Relaxed structures from a DFT study of Hf(HN(CH3)2)N adsorbed on Hf/N-terminated HfN(100)

They can include metastable forms and reference structures, such as a clean host or a free molecule. Learned potentials proposed many of the starting structures, and made any amorphous part.

A slab (C2H7Hf41N42), relaxed in rev-vdW-DF2 with the first 40 atoms held:
92
Lattice="10.1277 0 0 0 10.1277 0 0 0 27.5" pbc="T T F"
N 0.01 0 6
Hf 5.074 0 6
N 3.048 1.013 6
Hf 8.112 1.013 6
Hf 1.023 2.026 6
N 6.087 2.026 6
Hf 4.061 3.038 6
N 9.125 3.038 6
N 2.035 4.051 6
Hf 7.099 4.051 6
Hf 0.01 5.064 6
N 5.074 5.064 6
Hf 3.048 6.077 6
N 8.112 6.077 6
N 1.023 7.089 6
Hf 6.087 7.089 6
N 4.061 8.102 6
Hf 9.125 8.102 6
Hf 2.035 9.115 6
N 7.099 9.115 6
Hf 0.01 0 8.265
N 5.074 0 8.265
Hf 3.048 1.013 8.265
N 8.112 1.013 8.265
N 1.023 2.026 8.265
Hf 6.087 2.026 8.265
N 4.061 3.038 8.265
Hf 9.125 3.038 8.265
Hf 2.035 4.051 8.265
N 7.099 4.051 8.265
N 0.01 5.064 8.265
Hf 5.074 5.064 8.265
N 3.048 6.077 8.265
Hf 8.112 6.077 8.265
Hf 1.023 7.089 8.265
N 6.087 7.089 8.265
Hf 4.061 8.102 8.265
N 9.125 8.102 8.265
N 2.035 9.115 8.265
Hf 7.099 9.115 8.265
Hf 5.086 0.026 10.514
Hf 8.094 1.047 10.521
Hf 1.01 2.035 10.525
Hf 4.099 3.04 10.522
Hf 10.12 5.053 10.519
Hf 3.063 6.068 10.522
N 1.026 7.084 10.548
Hf 6.088 7.069 10.518
Hf 9.12 8.095 10.527
Hf 2.033 9.116 10.513
N 0 0.004 10.56
N 3.049 1.018 10.56
N 6.085 2.021 10.581
N 9.12 3.038 10.575
Hf 7.091 4.034 10.618
N 2.044 4.052 10.564
N 5.076 5.058 10.575
N 8.106 6.064 10.575
N 4.065 8.112 10.558
N 7.099 9.12 10.556
Hf 3.022 1.009 12.702
Hf 2.039 4.059 12.707
Hf 1.035 7.095 12.702
Hf 4.05 8.116 12.701
Hf 7.104 9.104 12.697
Hf 0.014 10.109 12.708
N 8.125 0.982 12.761
N 4.029 3.029 12.765
Hf 9.191 3.035 12.809
N 7.1 4.047 12.834
N 0.04 5.08 12.803
Hf 5.037 5.12 12.805
Hf 8.148 6.137 12.759
N 6.074 7.124 12.798
N 5.061 10.107 12.809
N 1.035 2.026 12.857
N 3.042 6.083 12.861
N 9.129 8.118 12.869
N 2.039 9.118 12.851
Hf 6.057 1.97 13.045
N 6.233 2.31 15.014
Hf 7.085 3.989 14.999
H 9.107 5.655 17.154
N 7.46 4.342 17.315
H 7.537 6.446 17.437
H 8.084 3.543 17.499
C 8.161 5.582 17.706
H 5.766 3.176 17.782
H 5.501 4.937 17.836
C 6.209 4.134 18.081
H 8.363 5.611 18.791
H 6.398 4.148 19.169

A slab (C2H7Hf41N42), relaxed in rev-vdW-DF2 with the first 40 atoms held:
92
Lattice="10.1277 0 0 0 10.1277 0 0 0 27.5" pbc="T T F"
N 0.01 0 6
Hf 5.074 0 6
N 3.048 1.013 6
Hf 8.112 1.013 6
Hf 1.023 2.026 6
N 6.087 2.026 6
Hf 4.061 3.038 6
N 9.125 3.038 6
N 2.035 4.051 6
Hf 7.099 4.051 6
Hf 0.01 5.064 6
N 5.074 5.064 6
Hf 3.048 6.077 6
N 8.112 6.077 6
N 1.023 7.089 6
Hf 6.087 7.089 6
N 4.061 8.102 6
Hf 9.125 8.102 6
Hf 2.035 9.115 6
N 7.099 9.115 6
Hf 0.01 0 8.265
N 5.074 0 8.265
Hf 3.048 1.013 8.265
N 8.112 1.013 8.265
N 1.023 2.026 8.265
Hf 6.087 2.026 8.265
N 4.061 3.038 8.265
Hf 9.125 3.038 8.265
Hf 2.035 4.051 8.265
N 7.099 4.051 8.265
N 0.01 5.064 8.265
Hf 5.074 5.064 8.265
N 3.048 6.077 8.265
Hf 8.112 6.077 8.265
Hf 1.023 7.089 8.265
N 6.087 7.089 8.265
Hf 4.061 8.102 8.265
N 9.125 8.102 8.265
N 2.035 9.115 8.265
Hf 7.099 9.115 8.265
Hf 8.095 1.002 10.519
Hf 1.038 2.017 10.521
Hf 4.063 3.017 10.518
N 9.128 3.033 10.548
Hf 7.094 4.044 10.526
Hf 0.007 5.065 10.513
Hf 3.061 6.103 10.514
Hf 6.068 7.123 10.521
Hf 9.113 8.112 10.525
Hf 2.074 9.117 10.522
N 0.019 0.001 10.563
N 3.051 1.006 10.575
N 6.081 2.013 10.577
N 2.04 4.061 10.558
N 5.073 5.068 10.557
N 8.102 6.081 10.559
N 1.023 7.094 10.56
N 4.059 8.098 10.581
N 7.094 9.115 10.576
Hf 5.065 10.111 10.618
Hf 0.013 0.008 12.707
Hf 9.137 3.043 12.702
Hf 2.024 4.064 12.701
Hf 5.079 5.052 12.698
Hf 8.116 6.058 12.707
Hf 0.997 7.086 12.702
N 8.143 1.028 12.8
Hf 3.012 1.069 12.806
Hf 6.124 2.084 12.764
N 4.049 3.073 12.797
N 3.035 6.056 12.809
N 6.1 7.059 12.762
N 2.003 9.105 12.764
Hf 7.166 9.114 12.807
N 5.074 10.123 12.833
N 1.017 2.032 12.861
N 7.104 4.066 12.867
N 0.014 5.066 12.851
N 9.136 8.103 12.858
Hf 4.032 8.046 13.046
N 4.204 8.385 15.014
Hf 5.049 10.069 15.001
N 5.285 0.317 17.336
H 7.131 9.415 17.437
H 3.35 1.153 17.519
H 5.737 1.225 17.492
H 5.683 8.411 17.689
H 3.443 9.516 17.736
C 6.141 9.384 17.912
C 3.943 0.34 17.959
H 6.248 9.502 19.004
H 4.009 0.478 19.052

A slab (C2H7Hf41N42), relaxed in rev-vdW-DF2 with the first 40 atoms held:
92
Lattice="10.1277 0 0 0 10.1277 0 0 0 27.5" pbc="T T F"
N 0.01 0 6
Hf 5.074 0 6
N 3.048 1.013 6
Hf 8.112 1.013 6
Hf 1.023 2.026 6
N 6.087 2.026 6
Hf 4.061 3.038 6
N 9.125 3.038 6
N 2.035 4.051 6
Hf 7.099 4.051 6
Hf 0.01 5.064 6
N 5.074 5.064 6
Hf 3.048 6.077 6
N 8.112 6.077 6
N 1.023 7.089 6
Hf 6.087 7.089 6
N 4.061 8.102 6
Hf 9.125 8.102 6
Hf 2.035 9.115 6
N 7.099 9.115 6
Hf 0.01 0 8.265
N 5.074 0 8.265
Hf 3.048 1.013 8.265
N 8.112 1.013 8.265
N 1.023 2.026 8.265
Hf 6.087 2.026 8.265
N 4.061 3.038 8.265
Hf 9.125 3.038 8.265
Hf 2.035 4.051 8.265
N 7.099 4.051 8.265
N 0.01 5.064 8.265
Hf 5.074 5.064 8.265
N 3.048 6.077 8.265
Hf 8.112 6.077 8.265
Hf 1.023 7.089 8.265
N 6.087 7.089 8.265
Hf 4.061 8.102 8.265
N 9.125 8.102 8.265
N 2.035 9.115 8.265
Hf 7.099 9.115 8.265
Hf 8.11 1.014 10.513
Hf 1.035 2.052 10.514
Hf 4.042 3.072 10.521
Hf 7.088 4.06 10.525
Hf 0.048 5.066 10.522
Hf 6.07 7.079 10.518
Hf 9.141 8.093 10.522
Hf 2.037 9.094 10.519
N 7.103 9.11 10.547
Hf 5.069 10.121 10.526
N 0.014 0.01 10.559
N 3.047 1.017 10.557
N 6.077 2.03 10.56
N 9.125 3.043 10.561
N 2.034 4.047 10.581
N 5.069 5.064 10.577
Hf 3.037 6.06 10.618
N 8.121 6.078 10.563
N 1.025 7.083 10.573
N 4.055 8.089 10.575
Hf 10.126 0.013 12.702
Hf 3.053 1 12.698
Hf 6.091 2.007 12.707
Hf 9.099 3.035 12.702
Hf 8.114 6.085 12.706
Hf 7.112 9.12 12.702
N 1.01 2.005 12.81
N 4.075 3.009 12.763
Hf 5.139 5.064 12.805
N 10.105 5.052 12.763
N 3.046 6.073 12.835
Hf 0.983 7.144 12.809
N 6.118 7.104 12.801
Hf 4.103 8.159 12.76
N 2.025 9.149 12.801
N 5.079 0.015 12.868
N 8.116 1.015 12.851
N 7.11 4.052 12.858
N 9.118 8.109 12.86
Hf 2.006 3.995 13.045
N 2.177 4.336 15.014
Hf 2.992 6.033 15
H 2.904 8.658 17.157
N 2.948 6.551 17.314
H 1.928 6.517 17.451
H 4.505 7.96 17.508
C 3.432 7.883 17.73
H 3.113 4.503 17.784
H 4.634 5.425 17.907
C 3.554 5.455 18.105
H 3.278 8.054 18.81
H 3.396 5.606 19.187

A slab (C2H7Hf41N42), relaxed in rev-vdW-DF2 with the first 40 atoms held:
92
Lattice="10.1277 0 0 0 10.1277 0 0 0 27.5" pbc="T T F"
N 0.01 0 6
Hf 5.074 0 6
N 3.048 1.013 6
Hf 8.112 1.013 6
Hf 1.023 2.026 6
N 6.087 2.026 6
Hf 4.061 3.038 6
N 9.125 3.038 6
N 2.035 4.051 6
Hf 7.099 4.051 6
Hf 0.01 5.064 6
N 5.074 5.064 6
Hf 3.048 6.077 6
N 8.112 6.077 6
N 1.023 7.089 6
Hf 6.087 7.089 6
N 4.061 8.102 6
Hf 9.125 8.102 6
Hf 2.035 9.115 6
N 7.099 9.115 6
Hf 0.01 0 8.265
N 5.074 0 8.265
Hf 3.048 1.013 8.265
N 8.112 1.013 8.265
N 1.023 2.026 8.265
Hf 6.087 2.026 8.265
N 4.061 3.038 8.265
Hf 9.125 3.038 8.265
Hf 2.035 4.051 8.265
N 7.099 4.051 8.265
N 0.01 5.064 8.265
Hf 5.074 5.064 8.265
N 3.048 6.077 8.265
Hf 8.112 6.077 8.265
Hf 1.023 7.089 8.265
N 6.087 7.089 8.265
Hf 4.061 8.102 8.265
N 9.125 8.102 8.265
N 2.035 9.115 8.265
Hf 7.099 9.115 8.265
Hf 5.083 0.016 10.521
Hf 8.11 1.051 10.522
Hf 0.996 2.038 10.514
Hf 4.082 3.041 10.518
Hf 10.104 5.045 10.521
Hf 3.056 6.072 10.527
Hf 6.097 7.072 10.519
N 4.066 8.105 10.548
Hf 9.115 8.09 10.525
Hf 2.034 9.112 10.513
N 0.005 0.001 10.56
N 3.038 1.017 10.558
N 6.093 2.028 10.575
N 9.13 3.037 10.581
Hf 7.116 4.042 10.618
N 2.031 4.05 10.557
N 5.087 5.058 10.577
N 8.112 6.072 10.576
N 1.018 7.08 10.559
N 7.098 9.124 10.563
Hf 3.035 1.001 12.701
Hf 2.047 4.056 12.698
Hf 1.042 7.093 12.707
Hf 4.056 8.114 12.702
Hf 7.091 9.118 12.706
Hf 0.013 10.102 12.702
N 8.123 0.981 12.764
N 1.044 2.013 12.809
Hf 6.03 1.989 12.807
N 4.026 3.026 12.797
N 7.104 4.051 12.834
N 0.04 5.077 12.762
Hf 5.016 5.102 12.764
Hf 8.113 6.143 12.807
N 6.072 7.12 12.8
N 3.033 6.082 12.868
N 9.124 8.114 12.858
N 2.033 9.119 12.851
N 5.068 10.122 12.861
Hf 9.181 3.009 13.046
N 8.841 3.181 15.014
Hf 7.156 4.021 15.002
N 6.761 4.226 17.337
H 5.941 2.281 17.492
H 5.847 4.667 17.493
H 7.773 6.079 17.466
H 7.703 2.387 17.721
H 8.789 4.637 17.707
C 6.746 2.877 17.944
C 7.81 5.084 17.929
H 6.601 2.928 19.037
H 7.685 5.177 19.022

A slab (C2H7Hf41N42), relaxed in rev-vdW-DF2 with the first 40 atoms held:
92
Lattice="10.1277 0 0 0 10.1277 0 0 0 27.5" pbc="T T F"
N 0.01 0 6
Hf 5.074 0 6
N 3.048 1.013 6
Hf 8.112 1.013 6
Hf 1.023 2.026 6
N 6.087 2.026 6
Hf 4.061 3.038 6
N 9.125 3.038 6
N 2.035 4.051 6
Hf 7.099 4.051 6
Hf 0.01 5.064 6
N 5.074 5.064 6
Hf 3.048 6.077 6
N 8.112 6.077 6
N 1.023 7.089 6
Hf 6.087 7.089 6
N 4.061 8.102 6
Hf 9.125 8.102 6
Hf 2.035 9.115 6
N 7.099 9.115 6
Hf 0.01 0 8.265
N 5.074 0 8.265
Hf 3.048 1.013 8.265
N 8.112 1.013 8.265
N 1.023 2.026 8.265
Hf 6.087 2.026 8.265
N 4.061 3.038 8.265
Hf 9.125 3.038 8.265
Hf 2.035 4.051 8.265
N 7.099 4.051 8.265
N 0.01 5.064 8.265
Hf 5.074 5.064 8.265
N 3.048 6.077 8.265
Hf 8.112 6.077 8.265
Hf 1.023 7.089 8.265
N 6.087 7.089 8.265
Hf 4.061 8.102 8.265
N 9.125 8.102 8.265
N 2.035 9.115 8.265
Hf 7.099 9.115 8.265
Hf 5.112 0.002 10.522
Hf 1.006 2.015 10.518
Hf 4.077 3.029 10.522
N 2.039 4.046 10.547
Hf 7.101 4.03 10.519
Hf 0.005 5.057 10.526
Hf 3.046 6.078 10.513
Hf 6.099 7.116 10.514
Hf 9.106 8.136 10.521
Hf 2.024 9.124 10.525
N 0.005 0.001 10.577
N 3.057 1.014 10.562
Hf 8.101 0.997 10.618
N 6.088 2.019 10.573
N 9.119 3.025 10.575
N 5.078 5.074 10.559
N 8.111 6.081 10.557
N 1.013 7.094 10.56
N 4.061 8.107 10.561
N 7.097 9.111 10.581
Hf 3.05 1.022 12.706
Hf 2.048 4.056 12.702
Hf 5.061 5.077 12.702
Hf 8.117 6.064 12.698
Hf 1.026 7.071 12.707
Hf 4.035 8.099 12.702
Hf 0.075 0 12.805
N 8.11 1.01 12.835
N 1.054 2.041 12.8
Hf 6.046 2.081 12.809
Hf 9.167 3.095 12.76
N 7.088 4.085 12.801
N 6.073 7.069 12.81
N 9.139 8.074 12.763
N 5.04 10.116 12.763
N 4.054 3.045 12.86
N 0.015 5.079 12.868
N 3.052 6.079 12.851
N 2.046 9.116 12.858
Hf 7.07 9.059 13.046
Hf 8.051 0.974 15
N 7.242 9.401 15.015
H 7.869 3.622 17.113
N 7.971 1.521 17.305
H 6.95 1.46 17.432
H 9.486 2.976 17.49
C 8.413 2.872 17.703
H 8.188 9.613 17.808
H 9.682 0.451 17.93
C 8.599 0.455 18.118
H 8.243 3.056 18.779
H 8.428 0.618 19.196
